Relaxed point defects in Zn2SiO4 (Pbca)

Each is one defect in a periodic cell, named by the atoms that it adds and removes. Nearby atoms may have rearranged, and its site needn't be the most stable one. Unless it was free, the lattice is the bulk crystal's, which may come from another functional.

Na in place of one Zn atom (NaO64Si16Zn31, charge +1), loosely relaxed in r2SCAN:
112
Lattice="-6.1082 0 -9.6774 -6.1082 0 9.6774 -6.1082 10.9045 0" pbc="T T T"
Si -11.441 9.511 -8.521
Zn -9.5 7.178 -7.716
O -11.209 8.179 -7.579
O -11.704 10.748 -7.474
O -9.79 5.279 -7.429
O -7.099 2.705 -6.854
Zn -8.775 1.694 -6.577
Si -6.974 4.092 -5.991
Zn -10.183 4.67 -5.636
Zn -11.3 10.256 -5.646
O -8.307 4.386 -5.11
O -9.646 9.489 -5.04
O -13.135 9.828 -5.038
O -5.72 4.05 -4.931
O -10.222 6.564 -4.78
O -5.205 1.142 -4.62
O -8.689 1.49 -4.606
O -12.798 6.939 -4.625
Zn -8.363 6.231 -4.319
Zn -7.04 0.681 -4.039
Si -10.01 1.35 -3.66
Si -3.893 1.439 -3.696
Si -11.443 6.821 -3.725
Zn -9.559 9.269 -3.098
Zn -5.858 3.623 -3.045
Zn -11.913 3.706 -3.048
O -4.093 2.815 -2.784
O -11.154 8.146 -2.773
O -10.236 2.7 -2.739
O -11.648 5.591 -2.667
O -9.782 0.13 -2.594
O -3.66 0.232 -2.611
O -8.836 5.595 -2.479
O -6.058 5.729 -2.452
O -8.14 8.196 -2.289
O -6.688 0.178 -2.202
O -14.121 8.17 -2.136
O -7.179 2.74 -1.984
Zn -8.877 3.73 -1.8
Zn -12.487 9.208 -1.794
Zn -6.497 9.245 -1.768
Si -8.328 6.784 -1.518
O -6.72 6.272 -1.181
Si -6.982 1.35 -1.098
Si -14.226 6.93 -1.04
Zn -11.039 6.104 -0.877
Zn -10.15 0.727 -0.771
Zn -4.031 0.703 -0.761
Na -4.641 6.166 -0.754
O -12.835 6.543 -0.294
O -8.295 1.053 -0.195
O -2.177 1.077 -0.191
O -11.797 1.524 -0.163
O -9.276 6.86 -0.22
O -5.684 1.461 -0.115
O -15.285 7.274 0.09
O -8.62 4.025 0.176
O -5.093 4.222 0.215
O -11.186 4.376 0.161
O -6.66 9.298 0.204
O -12.7 9.418 0.183
O -10.099 9.802 0.184
O -16.29 9.859 0.193
O -2.491 3.961 0.265
Zn -13.035 4.812 0.725
Zn -14.418 10.105 0.737
Zn -6.865 4.345 0.823
Zn -8.263 10.21 0.812
Si -11.387 9.513 1.145
Si -3.825 4.031 1.205
Si -9.934 4.103 1.161
Zn -11.856 1.747 1.798
Zn -9.432 7.17 1.755
Zn -5.713 1.673 1.877
O -11.143 8.127 2.009
O -10.158 2.744 2.064
O -4.038 2.692 2.15
O -9.77 5.317 2.249
O -11.606 10.693 2.259
O -12.781 5.286 2.605
O -6.733 5.312 2.559
O -14.653 10.737 2.58
O -7.155 2.789 2.682
O -8.621 10.718 2.655
O -8.124 8.169 2.779
O -14.207 8.174 2.877
Zn -8.799 1.703 3.005
Zn -12.527 7.177 2.977
Zn -6.446 7.167 3.094
Si -7.003 4.128 3.667
Si -8.334 9.505 3.718
Si -14.416 9.572 3.705
Zn -10.149 4.765 4.082
Zn -11.264 10.188 4.106
O -8.291 4.427 4.616
O -5.723 3.938 4.655
O -9.633 9.33 4.704
O -13.137 9.88 4.663
O -8.701 1.542 4.999
O -12.745 7.016 4.994
O -5.185 1.077 5.052
O -10.226 6.335 5.376
Zn -7.051 0.748 5.626
Zn -8.277 6.115 5.789
Si -11.547 6.93 6.064
Zn -9.466 9.156 6.695
O -11.222 8.205 7.003
O -6.732 0.195 7.468
O -7.191 2.746 7.617
O -8.663 5.685 7.666
Zn -8.842 3.754 7.978
Si -6.993 1.398 8.547

Na in place of one Zn atom (NaO64Si16Zn31, charge +3, atomic moments summing to 1.7 μB), loosely relaxed in r2SCAN:
112
Lattice="-6.1082 0 -9.6774 -6.1082 0 9.6774 -6.1082 10.9045 0" pbc="T T T"
Si -11.339 9.564 -8.467
O -9.771 5.262 -7.474
O -11.611 10.814 -7.461
O -11.11 8.287 -7.423
Zn -9.548 7.124 -7.332
O -7.188 2.821 -7.116
Zn -8.763 1.705 -6.625
Si -6.971 4.113 -6.103
Zn -10.102 4.533 -5.641
Zn -11.29 10.259 -5.63
O -5.681 3.911 -5.147
O -8.24 4.342 -5.104
O -9.631 9.438 -5.068
O -13.117 9.866 -5.006
O -5.203 1.137 -4.664
O -8.675 1.515 -4.653
O -10.156 6.346 -4.675
O -12.666 7.098 -4.64
Zn -8.171 6.043 -4.057
Zn -7.032 0.738 -4.042
Si -9.961 1.363 -3.66
Si -3.924 1.483 -3.729
Si -11.38 6.763 -3.713
Zn -5.938 3.701 -3.198
Zn -9.119 9.533 -3.219
Zn -11.858 3.699 -3.005
O -10.174 2.736 -2.75
O -4.16 2.853 -2.847
O -5.978 5.595 -2.797
O -9.691 0.111 -2.624
O -3.664 0.303 -2.617
O -12.123 5.767 -2.551
O -10.73 7.85 -2.562
O -9.006 5.729 -2.311
O -13.89 7.957 -2.304
O -6.642 0.19 -2.219
O -8.223 8.282 -2.093
O -7.177 2.742 -2.031
Zn -8.833 3.817 -1.784
Si -13.54 6.43 -1.778
Zn -12.544 9.258 -1.778
Si -9.345 7.185 -1.681
Zn -6.415 9.055 -1.706
Na -4.444 5.318 -1.347
Si -6.934 1.385 -1.121
Zn -10.054 0.659 -0.789
Zn -3.978 0.709 -0.743
O -8.232 1.064 -0.195
O -2.106 1.056 -0.192
O -11.708 1.441 -0.205
O -13.284 6.366 -0.199
O -5.644 1.444 -0.118
O -5.506 6.935 -0.071
O -9.699 7.056 -0.128
O -4.284 7.139 -0.027
O -2.749 3.927 0.078
O -8.73 4.054 0.16
O -12.665 9.372 0.163
O -16.163 9.776 0.231
O -10.059 9.828 0.223
O -5.298 4.193 0.304
O -11.363 4.422 0.268
O -6.55 9.325 0.262
Zn -11.467 6.473 0.362
Zn -13.272 4.487 0.776
Zn -14.312 10.191 0.794
Zn -8.196 10.196 0.805
Zn -7.036 4.324 0.923
Si -10.025 4.124 1.147
Si -11.36 9.499 1.137
Si -3.968 4.01 1.174
Zn -11.84 1.764 1.757
Zn -9.319 7.206 1.848
Zn -5.723 1.628 1.872
O -11.211 8.003 1.881
O -10.179 2.783 2.078
O -4.086 2.719 2.198
O -9.807 5.371 2.194
O -11.613 10.625 2.289
O -12.878 5.366 2.538
O -6.709 5.358 2.605
O -8.561 10.741 2.634
O -14.634 10.836 2.599
O -7.115 2.818 2.688
O -14.203 8.284 2.732
O -8.062 8.203 2.822
Zn -8.81 1.791 3.04
Zn -12.573 7.22 3.073
Zn -6.385 7.206 3.07
Si -6.965 4.146 3.684
Si -14.409 9.631 3.667
Si -8.299 9.563 3.732
Zn -10.157 4.73 4.017
Zn -11.279 10.206 4.173
O -8.296 4.442 4.558
O -5.715 4 4.725
O -9.613 9.37 4.681
O -13.172 9.916 4.683
O -8.692 1.569 5.014
O -12.805 7.128 4.978
O -5.171 1.098 5.092
O -10.227 6.489 5.051
Zn -8.337 6.273 5.385
Zn -7.026 0.806 5.667
Si -11.538 6.826 5.976
Zn -9.467 9.086 6.649
O -11.159 8.114 6.945
O -8.582 5.473 7.303
O -6.736 0.032 7.468
O -7.086 2.604 7.563
Zn -8.739 3.541 7.783
Si -6.912 1.262 8.531

Na in place of one Zn atom (NaO64Si16Zn31, charge +2, atomic moments summing to 0.9 μB), loosely relaxed in r2SCAN:
112
Lattice="-6.1082 0 -9.6774 -6.1082 0 9.6774 -6.1082 10.9045 0" pbc="T T T"
Si -11.443 9.488 -8.518
Zn -9.49 7.184 -7.675
O -11.207 8.148 -7.593
O -11.67 10.735 -7.481
O -9.776 5.295 -7.447
O -7.102 2.712 -6.871
Zn -8.775 1.696 -6.58
Si -6.978 4.095 -5.999
Zn -10.19 4.667 -5.648
Zn -11.294 10.26 -5.635
O -8.319 4.392 -5.127
O -9.645 9.477 -5.041
O -13.132 9.835 -5.049
O -5.731 4.052 -4.934
O -10.233 6.554 -4.775
O -5.206 1.143 -4.624
O -8.692 1.495 -4.61
O -12.81 6.947 -4.614
Zn -8.365 6.227 -4.313
Zn -7.043 0.69 -4.043
Si -10.011 1.354 -3.661
Si -3.896 1.439 -3.695
Si -11.451 6.829 -3.721
Zn -9.557 9.271 -3.093
Zn -5.861 3.626 -3.046
Zn -11.912 3.705 -3.045
O -4.096 2.816 -2.787
O -11.159 8.149 -2.768
O -10.239 2.699 -2.732
O -11.669 5.602 -2.65
O -9.782 0.13 -2.597
O -3.665 0.233 -2.61
O -8.851 5.597 -2.478
O -6.063 5.725 -2.445
O -8.141 8.194 -2.287
O -6.691 0.185 -2.206
O -14.13 8.19 -2.134
O -7.182 2.743 -1.985
Zn -8.876 3.733 -1.802
Zn -12.474 9.229 -1.798
Zn -6.504 9.243 -1.783
Si -8.334 6.783 -1.516
O -6.729 6.263 -1.179
Si -6.981 1.357 -1.102
Si -14.217 6.934 -1.08
Zn -11.028 6.092 -0.871
Zn -10.145 0.718 -0.776
Zn -4.032 0.703 -0.759
Na -4.657 6.206 -0.717
O -12.853 6.514 -0.307
O -8.298 1.046 -0.199
O -2.175 1.08 -0.189
O -11.788 1.497 -0.16
O -9.283 6.857 -0.217
O -5.687 1.466 -0.113
O -15.239 7.329 0.105
O -8.623 4.019 0.175
O -5.097 4.239 0.216
O -11.187 4.374 0.162
O -6.648 9.294 0.197
O -12.699 9.393 0.183
O -16.262 9.819 0.205
O -10.098 9.798 0.177
O -2.497 3.973 0.252
Zn -13.028 4.766 0.74
Zn -6.872 4.35 0.823
Zn -14.383 10.136 0.754
Zn -8.261 10.206 0.8
Si -11.38 9.506 1.144
Si -3.828 4.034 1.196
Si -9.931 4.096 1.165
Zn -11.856 1.739 1.803
Zn -9.427 7.163 1.759
Zn -5.713 1.676 1.879
O -11.138 8.122 2.007
O -10.16 2.736 2.06
O -4.039 2.712 2.159
O -11.608 10.692 2.249
O -9.771 5.31 2.251
O -12.786 5.294 2.601
O -6.726 5.307 2.563
O -14.653 10.74 2.587
O -8.611 10.725 2.642
O -7.153 2.785 2.689
O -8.117 8.176 2.769
O -14.197 8.177 2.874
Zn -8.801 1.71 3.016
Zn -12.508 7.18 2.998
Zn -6.458 7.159 3.101
Si -7.004 4.124 3.671
Si -8.331 9.511 3.705
Si -14.413 9.574 3.711
Zn -10.156 4.755 4.082
Zn -11.265 10.198 4.097
O -8.295 4.422 4.617
O -5.724 3.946 4.664
O -9.632 9.335 4.687
O -13.132 9.881 4.663
O -8.701 1.537 5.002
O -12.746 7.019 5.003
O -5.187 1.08 5.053
O -10.231 6.33 5.378
Zn -7.05 0.751 5.627
Zn -8.292 6.106 5.773
Si -11.549 6.924 6.075
Zn -9.477 9.164 6.662
O -11.211 8.194 7.02
O -6.731 0.194 7.467
O -7.185 2.75 7.63
O -8.691 5.696 7.67
Zn -8.85 3.746 7.97
Si -6.99 1.394 8.549

Na in place of one Zn atom (NaO128Si32Zn63, charge -1), relaxed in r2SCAN:
224
Lattice="0 10.9045 -9.6774 0 -10.9045 -9.6774 -12.2164 0 -9.6774" pbc="T T T"
Na -11.942 1.725 -27.224
O -11.633 -0.352 -26.796
Zn -11.278 -0.71 -24.98
O -9.617 -1.509 -24.375
O -11.813 3.986 -24.365
O -11.306 1.067 -23.975
O -8.703 1.467 -24.012
Zn -7.056 0.682 -23.422
Si -11.383 -4.108 -23.031
Si -10.006 1.349 -23.04
Zn -9.507 -1.746 -22.407
Zn -11.888 3.716 -22.415
O -11.188 -2.748 -22.122
O -10.202 2.706 -22.121
O -11.626 -5.321 -21.958
O -9.762 0.135 -21.967
O -3.676 0.148 -21.97
O -11.626 5.596 -21.958
O -6.711 0.137 -21.59
O -8.132 -2.742 -21.44
O -7.137 2.706 -21.441
Zn -8.823 3.707 -21.168
Zn -6.456 -1.739 -21.144
Si -8.337 -4.095 -20.517
Si -6.938 1.353 -20.52
Zn -11.299 -4.803 -20.101
Zn -10.095 0.703 -20.138
Zn -3.954 0.695 -20.12
Zn -11.284 6.154 -20.125
O -11.693 -9.438 -19.702
O -7.036 -4.372 -19.576
O -9.645 -3.955 -19.556
O -8.238 1.073 -19.578
O -2.096 1.072 -19.6
O -9.6 6.89 -19.562
O -11.752 1.484 -19.539
O -5.635 1.468 -19.549
O -8.707 -6.935 -19.175
O -6.548 -1.487 -19.179
O -8.698 3.945 -19.193
O -11.306 -6.543 -19.077
O -10.063 -1.069 -19.139
O -3.93 -1.072 -19.11
O -11.303 4.363 -19.137
O -5.206 4.361 -19.148
Zn -7.057 -6.153 -18.577
Zn -8.205 -0.701 -18.581
Zn -2.039 -0.67 -18.565
Zn -7.049 4.742 -18.584
Si -9.983 -6.797 -18.153
Si -5.245 -1.364 -18.2
Si -11.369 -1.344 -18.206
Si -9.996 4.067 -18.212
Si -3.908 4.071 -18.201
Si -11.367 9.425 -18.224
Zn -9.495 -3.679 -17.584
Zn -3.378 -3.711 -17.554
Zn -11.889 1.739 -17.572
Zn -5.786 1.721 -17.577
Zn -9.456 7.139 -17.59
O -11.192 7.999 -17.407
O -11.171 -2.679 -17.268
O -5.066 -2.719 -17.275
O -10.196 2.713 -17.293
O -4.125 2.719 -17.291
O -10.119 -8.041 -17.122
O -3.649 -5.6 -17.134
O -9.735 -5.523 -17.145
O -5.517 -0.155 -17.129
O -11.621 -0.132 -17.137
O -9.73 5.265 -17.132
O -3.672 5.287 -17.126
O -8.558 -0.148 -16.75
O -6.689 -5.615 -16.746
O -2.444 -0.141 -16.73
O -6.71 5.3 -16.747
O -7.114 -8.191 -16.595
O -8.106 -2.703 -16.614
O -2.005 -2.719 -16.586
O -7.149 2.733 -16.602
O -1.235 2.937 -16.618
O -8.122 8.174 -16.605
Zn -8.827 -9.182 -16.32
Zn -6.443 -3.731 -16.322
Zn -8.828 1.729 -16.313
Zn -2.713 1.753 -16.31
Zn -6.439 7.179 -16.306
Si -6.944 -6.835 -15.681
Si -8.311 -1.361 -15.679
Si -2.202 -1.361 -15.666
Si -6.954 4.084 -15.677
Si -8.318 9.525 -15.674
Si -0.921 4.174 -15.635
Zn -10.131 -6.227 -15.361
Zn -4.002 -6.156 -15.302
Zn -11.266 -0.699 -15.306
Zn -5.161 -0.694 -15.298
Zn -10.112 4.739 -15.3
Zn -4.005 4.777 -15.278
O -8.256 -6.555 -14.761
O -5.648 -6.943 -14.693
O -2.152 -6.544 -14.739
O -9.616 -1.498 -14.712
O -3.516 -1.491 -14.701
O -7.014 -1.081 -14.737
O -0.924 -1.093 -14.695
O -11.764 3.952 -14.701
O -5.658 3.967 -14.693
O -8.256 4.361 -14.74
O -7.017 9.804 -14.733
O -2.183 4.465 -14.639
O -8.686 1.477 -14.352
O -5.209 -9.83 -14.305
O -10.097 -4.411 -14.318
O -3.973 -4.378 -14.308
O -6.578 -3.973 -14.349
O -0.464 -3.989 -14.338
O -11.291 1.074 -14.312
O -5.195 1.078 -14.293
O -2.594 1.492 -14.325
O -10.085 6.51 -14.296
O -3.996 6.572 -14.304
O -6.594 6.938 -14.334
Zn -8.246 -4.781 -13.789
Zn -2.121 -4.768 -13.739
Zn -7.045 0.691 -13.733
Zn -0.94 0.697 -13.74
Zn -8.235 6.129 -13.736
Zn -2.141 6.228 -13.708
Si -3.908 -9.545 -13.366
Si -11.374 -4.103 -13.362
Si -5.277 -4.094 -13.373
Si -9.989 1.359 -13.374
Si -3.894 1.358 -13.355
Si -5.291 6.826 -13.358
Zn -5.769 -7.19 -12.728
Zn -9.491 -1.745 -12.736
Zn -3.381 -1.748 -12.732
Zn -11.877 3.7 -12.723
Zn -5.776 3.714 -12.719
Zn -3.397 9.179 -12.721
O -5.074 -2.74 -12.452
O -10.176 2.727 -12.482
O -4.091 -8.191 -12.445
O -11.158 -2.75 -12.44
O -4.099 2.706 -12.426
O -5.086 8.175 -12.433
O -5.514 -5.308 -12.302
O -9.732 0.138 -12.316
O -3.646 0.136 -12.291
O -5.527 5.604 -12.293
O -8.545 -5.326 -11.94
O -2.466 -5.317 -11.908
O -6.691 0.135 -11.905
O -0.596 0.141 -11.902
O -8.572 5.587 -11.902
O -2.494 5.603 -11.894
O -1.059 -8.226 -11.834
O -8.116 -2.757 -11.778
O -1.037 2.712 -11.753
O -2.037 8.152 -11.767
O -2.018 -2.752 -11.749
O -7.144 2.704 -11.747
Zn -2.703 -7.206 -11.467
Zn -6.444 -1.748 -11.473
Zn -0.34 -1.744 -11.479
Zn -8.838 3.701 -11.453
Zn -2.718 3.72 -11.483
Si -0.805 -9.576 -10.9
Si -8.306 -4.116 -10.865
Si -2.211 -4.112 -10.826
Si -6.942 1.346 -10.831
Si -0.839 1.358 -10.835
Si -2.231 6.812 -10.825
Zn -5.159 -4.775 -10.467
Zn -10.083 0.627 -10.452
Zn -3.989 0.682 -10.458
Zn -5.179 6.155 -10.457
O -7.012 -4.392 -9.915
O -0.929 -4.411 -9.878
O -3.521 -3.975 -9.86
O -8.233 1.046 -9.891
O -2.138 1.071 -9.895
O -5.636 1.477 -9.86
O -0.929 6.514 -9.898
O -3.529 6.943 -9.845
O -2.611 -6.935 -9.505
O -6.56 -1.508 -9.501
O -0.451 -1.484 -9.506
O -10.051 -1.168 -9.473
O -3.96 -1.096 -9.464
O -2.598 3.958 -9.505
O -5.199 4.377 -9.466
O -0.447 9.362 -9.549
Zn -8.226 -0.735 -8.889
Zn -2.109 -0.711 -8.904
Zn -0.942 4.745 -8.905
Zn -0.945 -6.222 -8.806
Si -5.26 -1.383 -8.525
Si -3.898 4.092 -8.529
Zn -3.376 -3.745 -7.888
Zn -5.768 1.718 -7.891
O -5.063 -2.733 -7.599
O -4.095 2.74 -7.607
O -5.504 -0.164 -7.459
O -8.545 -0.159 -7.06
O -2.472 -0.142 -7.08
O -0.605 5.281 -7.069
O -0.629 -5.507 -7.015
O -2.028 -2.703 -6.934
O -1.045 2.719 -6.916
Zn -0.319 -3.662 -6.604
Zn -2.737 1.734 -6.641
Zn -0.33 7.163 -6.639
Si -2.221 -1.355 -6.01
Si -0.851 4.074 -5.996
Zn -5.172 -0.702 -5.621
O -0.909 -1.075 -5.092
O -3.513 -1.477 -5.02
O -2.615 1.481 -4.677
O -0.472 -3.924 -4.631
Zn -0.946 0.71 -4.104
O -0.666 0.096 -2.299
Zn -0.338 -1.752 -1.831
